Relaxed structures from a DFT study of the reaction Mg(C5H5)2(g) + NH2* → NH(MgC5H5)* + C5H6(g) (exchange with a surface group; the two bonds swap partners) at a surface Ga atom on otherwise clean Al0.25Ga0.75N(10-10)

They can include metastable forms and reference structures, such as a clean host or a free molecule. Learned potentials proposed many of the starting structures, and made any amorphous part.

A slab (Al11Ga37H19N49), relaxed in r2SCAN+rVV10 with the first 48 atoms held:
116
Lattice="12.6345 0 0 0 10.2476 0 0 0 27.5" pbc="T T F"
H 0 4.611 6
H 3.159 4.614 6.009
H 6.317 4.614 6.009
H 9.476 4.614 6.009
H 0 9.738 6.009
H 3.159 9.735 6
H 6.317 9.738 6.009
H 9.476 9.738 6.009
H 0 2.264 6.539
H 3.159 2.264 6.539
H 6.317 2.264 6.539
H 9.476 2.264 6.539
H 0 7.388 6.539
H 3.159 7.388 6.539
H 6.317 7.388 6.539
H 9.476 7.388 6.539
Ga 0 0 7.495
Al 3.159 0 7.495
Ga 6.317 0 7.495
Ga 9.476 0 7.495
N 0 1.936 7.495
N 3.159 1.936 7.495
N 6.317 1.936 7.495
N 9.476 1.936 7.495
Al 0 5.124 7.495
Ga 3.159 5.124 7.495
Ga 6.317 5.124 7.495
Ga 9.476 5.124 7.495
N 0 7.06 7.495
N 3.159 7.06 7.495
N 6.317 7.06 7.495
N 9.476 7.06 7.495
Ga 1.579 2.562 8.406
Al 4.738 2.562 8.406
Ga 7.897 2.562 8.406
Al 11.055 2.562 8.406
N 1.579 4.498 8.406
N 4.738 4.498 8.406
N 7.897 4.498 8.406
N 11.055 4.498 8.406
Ga 1.579 7.686 8.406
Ga 4.738 7.686 8.406
Ga 7.897 7.686 8.406
Ga 11.055 7.686 8.406
N 1.579 9.622 8.406
N 4.738 9.622 8.406
N 7.897 9.622 8.406
N 11.055 9.622 8.406
N 1.62 1.939 10.239
N 4.707 1.949 10.174
N 7.881 1.913 10.226
N 11.058 1.931 10.18
Ga 1.59 5.071 10.25
Al 4.745 5.073 10.205
Al 7.885 5.083 10.214
Ga 11.047 5.092 10.25
N 1.575 7.027 10.227
N 4.743 6.98 10.213
N 7.93 6.997 10.228
N 11.022 7.053 10.243
Ga 1.579 10.226 10.249
Ga 4.741 10.23 10.243
Ga 7.899 10.206 10.251
Ga 11.046 10.209 10.25
Ga 0.011 2.557 11.117
Al 3.184 2.552 11.104
Ga 6.283 2.566 11.123
Ga 9.473 2.569 11.098
N 3.22 4.446 11.117
N 6.306 4.529 11.127
N 9.425 4.5 11.127
Ga 3.167 7.683 11.093
Ga 6.326 7.676 11.086
Al 9.468 7.666 11.099
Ga 12.626 7.691 11.115
N 0 4.489 11.178
N 9.475 9.549 11.154
N 0 9.623 11.177
N 3.163 9.602 11.152
N 6.311 9.613 11.185
N 3.183 1.932 12.882
N 9.439 7.047 12.939
N 0.006 1.904 13.015
N 6.294 1.863 12.961
N 9.471 1.889 12.984
Ga 3.142 5.064 12.986
Al 6.35 5.085 12.957
N 0.001 7.02 13.005
N 3.172 7.005 12.985
N 6.343 6.973 12.99
Al 6.332 10.217 13.041
Ga 0.007 5.081 13.101
Ga 9.455 5.093 13.055
Ga 3.165 10.244 13.059
Ga 9.447 10.187 13.077
Ga 12.63 10.215 13.107
Ga 7.864 2.686 13.605
Ga 11.048 2.703 13.648
Ga 1.592 7.831 13.642
Ga 4.76 7.845 13.585
Al 7.883 7.795 13.581
Ga 11.037 7.821 13.63
Ga 1.631 2.676 13.657
N 4.792 4.465 13.806
N 7.839 4.488 13.826
N 7.843 9.537 13.807
N 4.779 9.626 13.823
Ga 4.722 2.506 13.944
N 1.61 4.481 13.898
N 11.033 4.498 13.894
N 1.597 9.618 13.901
N 11.038 9.607 13.914
H 4.77 4.774 14.779
N 4.329 2.047 15.695
H 4.455 1.058 15.879
H 4.786 2.564 16.435

A slab (Al11C10Ga37H29MgN49), relaxed in r2SCAN+rVV10 with the first 48 atoms held:
137
Lattice="12.6345 0 0 0 10.2476 0 0 0 27.5" pbc="T T F"
H 0 4.611 6
H 3.159 4.614 6.009
H 6.317 4.614 6.009
H 9.476 4.614 6.009
H 0 9.738 6.009
H 3.159 9.735 6
H 6.317 9.738 6.009
H 9.476 9.738 6.009
H 0 2.264 6.539
H 3.159 2.264 6.539
H 6.317 2.264 6.539
H 9.476 2.264 6.539
H 0 7.388 6.539
H 3.159 7.388 6.539
H 6.317 7.388 6.539
H 9.476 7.388 6.539
Ga 0 0 7.495
Al 3.159 0 7.495
Ga 6.317 0 7.495
Ga 9.476 0 7.495
N 0 1.936 7.495
N 3.159 1.936 7.495
N 6.317 1.936 7.495
N 9.476 1.936 7.495
Al 0 5.124 7.495
Ga 3.159 5.124 7.495
Ga 6.317 5.124 7.495
Ga 9.476 5.124 7.495
N 0 7.06 7.495
N 3.159 7.06 7.495
N 6.317 7.06 7.495
N 9.476 7.06 7.495
Ga 1.579 2.562 8.406
Al 4.738 2.562 8.406
Ga 7.897 2.562 8.406
Al 11.055 2.562 8.406
N 1.579 4.498 8.406
N 4.738 4.498 8.406
N 7.897 4.498 8.406
N 11.055 4.498 8.406
Ga 1.579 7.686 8.406
Ga 4.738 7.686 8.406
Ga 7.897 7.686 8.406
Ga 11.055 7.686 8.406
N 1.579 9.622 8.406
N 4.738 9.622 8.406
N 7.897 9.622 8.406
N 11.055 9.622 8.406
N 1.616 1.941 10.236
N 7.876 1.908 10.227
N 11.064 1.932 10.182
N 4.691 1.956 10.188
Ga 1.585 5.076 10.245
Al 4.747 5.07 10.2
Al 7.885 5.089 10.216
N 1.582 7.031 10.224
N 4.756 6.972 10.198
N 7.927 7.004 10.233
N 11.028 7.058 10.247
Ga 1.559 10.236 10.224
Ga 4.759 10.241 10.219
Ga 11.049 5.092 10.251
Ga 7.895 10.198 10.263
Ga 11.053 10.213 10.264
Ga 0.026 2.561 11.148
Al 3.151 2.573 11.13
Ga 6.28 2.564 11.119
Ga 9.475 2.567 11.09
N 3.22 4.454 11.101
N 6.306 4.526 11.131
N 9.423 4.501 11.129
Ga 0.005 7.692 11.117
Ga 3.193 7.652 11.096
Ga 6.308 7.666 11.116
Al 9.47 7.665 11.099
N 3.161 9.581 11.063
N -0.001 4.497 11.175
N 0.018 9.626 11.21
N 6.294 9.61 11.205
N 9.477 9.55 11.171
Ga 3.176 10.246 12.841
N 3.125 1.944 12.909
N 3.215 7.022 12.949
N 9.451 7.057 12.944
N 6.293 1.842 12.968
N 0.019 1.92 13.01
N 9.463 1.888 12.981
Ga 3.121 5.075 12.959
Al 6.343 5.1 12.957
N 0.026 7.047 13.016
N 6.336 6.988 12.988
Ga 0.033 5.087 13.094
Ga 9.46 5.098 13.058
Ga 0.035 10.244 13.14
Al 6.291 10.187 13.06
Ga 9.449 10.189 13.097
Ga 7.863 2.693 13.59
Ga 11.054 2.705 13.617
Ga 1.647 7.812 13.639
Al 7.881 7.791 13.569
Ga 11.053 7.834 13.627
N 4.779 4.433 13.795
N 7.833 4.493 13.828
N 7.827 9.536 13.83
Ga 4.707 2.488 13.867
N 1.622 4.524 13.892
N 11.043 4.502 13.884
Ga 4.767 7.758 13.867
N 4.689 9.639 13.856
N 11.063 9.62 13.938
Ga 1.594 2.651 13.957
N 1.705 9.635 13.953
H 4.735 4.73 14.768
Mg 3.364 10.197 15.48
N 4.518 1.743 15.639
H 5.56 6.203 15.732
H 0.148 2.571 15.761
H 2.841 6.204 15.82
C 4.925 7.061 15.932
H 5.427 1.436 15.98
C 1.171 2.251 15.996
C 3.502 6.988 16.175
H 0.718 0.063 16.311
H 4.167 2.415 16.318
C 1.272 0.935 16.631
H 1.97 4.218 16.719
C 5.412 8.193 16.663
H 6.445 8.509 16.714
C 1.885 3.155 16.891
C 3.142 8.086 16.943
H 2.143 8.303 17.299
C 4.334 8.829 17.256
C 2.04 1.059 17.765
C 2.425 2.437 17.922
H 4.392 9.695 17.902
H 2.274 0.266 18.464
H 3.041 2.825 18.721

A slab (Al11C10Ga37H29MgN49), relaxed in r2SCAN+rVV10 with the first 48 atoms held:
137
Lattice="12.6345 0 0 0 10.2476 0 0 0 27.5" pbc="T T F"
H 0 4.611 6
H 3.159 4.614 6.009
H 6.317 4.614 6.009
H 9.476 4.614 6.009
H 0 9.738 6.009
H 3.159 9.735 6
H 6.317 9.738 6.009
H 9.476 9.738 6.009
H 0 2.264 6.539
H 3.159 2.264 6.539
H 6.317 2.264 6.539
H 9.476 2.264 6.539
H 0 7.388 6.539
H 3.159 7.388 6.539
H 6.317 7.388 6.539
H 9.476 7.388 6.539
Ga 0 0 7.495
Al 3.159 0 7.495
Ga 6.317 0 7.495
Ga 9.476 0 7.495
N 0 1.936 7.495
N 3.159 1.936 7.495
N 6.317 1.936 7.495
N 9.476 1.936 7.495
Al 0 5.124 7.495
Ga 3.159 5.124 7.495
Ga 6.317 5.124 7.495
Ga 9.476 5.124 7.495
N 0 7.06 7.495
N 3.159 7.06 7.495
N 6.317 7.06 7.495
N 9.476 7.06 7.495
Ga 1.579 2.562 8.406
Al 4.738 2.562 8.406
Ga 7.897 2.562 8.406
Al 11.055 2.562 8.406
N 1.579 4.498 8.406
N 4.738 4.498 8.406
N 7.897 4.498 8.406
N 11.055 4.498 8.406
Ga 1.579 7.686 8.406
Ga 4.738 7.686 8.406
Ga 7.897 7.686 8.406
Ga 11.055 7.686 8.406
N 1.579 9.622 8.406
N 4.738 9.622 8.406
N 7.897 9.622 8.406
N 11.055 9.622 8.406
N 1.619 1.94 10.238
N 7.88 1.908 10.225
N 11.068 1.933 10.182
N 4.693 1.956 10.187
Ga 1.587 5.074 10.247
Al 4.747 5.07 10.201
Al 7.885 5.091 10.214
N 1.577 7.03 10.222
N 4.752 6.972 10.198
N 7.921 7.005 10.235
N 11.02 7.057 10.246
Ga 1.561 10.236 10.225
Ga 4.76 10.241 10.218
Ga 11.049 5.091 10.251
Ga 7.897 10.197 10.262
Ga 11.054 10.213 10.263
Al 3.155 2.57 11.134
Ga 6.284 2.566 11.114
Ga 9.477 2.568 11.089
N 3.222 4.452 11.106
N 6.307 4.528 11.128
N 9.423 4.503 11.129
Ga 3.19 7.653 11.091
Ga 6.302 7.666 11.122
Al 9.462 7.666 11.104
Ga 12.63 7.691 11.11
N 3.164 9.582 11.068
Ga 0.028 2.559 11.15
N -0.001 4.494 11.175
N 0.019 9.625 11.209
N 6.296 9.61 11.2
N 9.479 9.55 11.168
N 3.137 1.94 12.917
N 3.197 7.018 12.943
Ga 3.183 10.24 12.85
N 6.302 1.844 12.958
N 0.026 1.918 13.016
N 9.469 1.89 12.979
Ga 3.122 5.072 12.966
Al 6.346 5.105 12.951
N 0.006 7.04 13.005
N 6.314 6.992 12.996
N 9.433 7.059 12.952
Ga 0.032 5.081 13.095
Ga 9.459 5.1 13.059
Ga 0.037 10.241 13.141
Al 6.303 10.19 13.052
Ga 9.452 10.189 13.092
Ga 7.869 2.695 13.586
Ga 11.057 2.704 13.62
Ga 1.623 7.81 13.606
Al 7.86 7.794 13.592
Ga 11.04 7.833 13.627
N 4.789 4.441 13.797
N 7.832 4.495 13.828
N 7.835 9.543 13.822
Ga 4.724 2.496 13.862
N 1.622 4.518 13.897
N 11.042 4.5 13.885
Ga 4.734 7.756 13.877
N 4.711 9.636 13.854
N 11.065 9.619 13.937
Ga 1.603 2.645 13.963
N 1.709 9.621 13.951
H 4.791 4.739 14.772
Mg 3.459 10.206 15.486
N 4.595 1.753 15.637
H 3.663 6.146 15.706
H 0.183 2.526 15.791
H 6.368 6.375 15.831
H 5.515 1.452 15.95
C 1.212 2.213 16.008
C 4.226 7.035 15.969
C 5.649 7.113 16.169
H 0.785 0.017 16.295
H 4.254 2.419 16.327
C 1.34 0.887 16.615
H 2.01 4.175 16.745
C 3.648 8.119 16.708
C 1.941 3.107 16.901
H 2.591 8.218 16.932
C 5.925 8.256 16.915
H 6.908 8.626 17.168
C 4.701 8.858 17.273
C 2.143 0.994 17.729
C 2.516 2.374 17.902
H 4.599 9.727 17.913
H 2.396 0.189 18.407
H 3.152 2.753 18.691

A slab (Al11C5Ga37H23MgN49), relaxed in r2SCAN+rVV10 with the first 48 atoms held:
126
Lattice="12.6345 0 0 0 10.2476 0 0 0 27.5" pbc="T T F"
H 0 4.611 6
H 3.159 4.614 6.009
H 6.317 4.614 6.009
H 9.476 4.614 6.009
H 0 9.738 6.009
H 3.159 9.735 6
H 6.317 9.738 6.009
H 9.476 9.738 6.009
H 0 2.264 6.539
H 3.159 2.264 6.539
H 6.317 2.264 6.539
H 9.476 2.264 6.539
H 0 7.388 6.539
H 3.159 7.388 6.539
H 6.317 7.388 6.539
H 9.476 7.388 6.539
Ga 0 0 7.495
Al 3.159 0 7.495
Ga 6.317 0 7.495
Ga 9.476 0 7.495
N 0 1.936 7.495
N 3.159 1.936 7.495
N 6.317 1.936 7.495
N 9.476 1.936 7.495
Al 0 5.124 7.495
Ga 3.159 5.124 7.495
Ga 6.317 5.124 7.495
Ga 9.476 5.124 7.495
N 0 7.06 7.495
N 3.159 7.06 7.495
N 6.317 7.06 7.495
N 9.476 7.06 7.495
Ga 1.579 2.562 8.406
Al 4.738 2.562 8.406
Ga 7.897 2.562 8.406
Al 11.055 2.562 8.406
N 1.579 4.498 8.406
N 4.738 4.498 8.406
N 7.897 4.498 8.406
N 11.055 4.498 8.406
Ga 1.579 7.686 8.406
Ga 4.738 7.686 8.406
Ga 7.897 7.686 8.406
Ga 11.055 7.686 8.406
N 1.579 9.622 8.406
N 4.738 9.622 8.406
N 7.897 9.622 8.406
N 11.055 9.622 8.406
N 1.599 1.935 10.212
N 7.872 1.913 10.25
N 11.075 1.935 10.204
N 4.72 1.951 10.157
Ga 1.575 5.077 10.242
Al 4.755 5.076 10.198
Al 7.883 5.085 10.223
N 1.567 7.025 10.219
N 4.763 6.973 10.199
N 7.92 7.005 10.242
Ga 1.553 10.232 10.219
Ga 4.763 10.238 10.213
Ga 11.052 5.085 10.259
N 11.029 7.056 10.254
Ga 7.893 10.201 10.269
Ga 11.053 10.212 10.269
Al 3.164 2.584 11.022
N 3.16 9.548 11.023
Ga 9.479 2.565 11.114
N 3.218 4.466 11.082
N 6.303 4.527 11.145
N 9.424 4.5 11.136
Ga 3.183 7.632 11.082
Ga 0.005 7.688 11.135
Ga 6.302 7.672 11.133
Al 9.468 7.663 11.105
Ga 0.045 2.553 11.188
Ga 6.267 2.563 11.155
N 0.003 4.487 11.192
N 0.018 9.628 11.221
N 6.29 9.619 11.222
N 9.474 9.55 11.176
N 3.159 1.902 12.693
Ga 3.174 10.241 12.77
Ga 3.12 5.072 12.948
N 3.196 7.021 12.933
N 9.473 1.892 13.014
Al 6.336 5.093 12.977
N 0.034 7.028 13.04
N 6.311 6.99 13.028
N 9.443 7.052 12.951
N 0.085 1.918 13.11
N 6.244 1.857 13.055
Ga 0.047 5.057 13.121
Ga 9.462 5.089 13.064
Al 6.28 10.203 13.084
Ga 9.446 10.188 13.106
Ga 0.035 10.238 13.157
Ga 7.852 2.688 13.626
Al 7.874 7.79 13.582
Ga 11.052 7.817 13.632
Ga 11.085 2.695 13.67
Ga 1.646 7.797 13.69
N 4.769 4.428 13.803
N 7.835 4.494 13.837
N 7.82 9.535 13.835
Ga 4.557 2.479 13.881
Ga 1.803 2.608 13.922
N 1.64 4.473 13.911
N 11.045 4.498 13.897
Ga 4.725 7.768 13.866
N 1.709 9.639 13.941
N 11.06 9.605 13.938
N 4.668 9.662 13.859
H 4.708 4.739 14.772
N 3.232 2.005 15.3
Mg 3.239 10.195 15.343
H 2.672 5.855 15.644
H 5.336 6.402 15.924
C 4.525 7.125 15.977
H 3.25 2.566 16.149
C 3.124 6.754 16.055
C 2.448 7.747 16.736
C 4.666 8.327 16.75
H 1.387 7.767 16.944
H 5.602 8.831 16.948
C 3.403 8.734 17.174
H 3.198 9.556 17.853
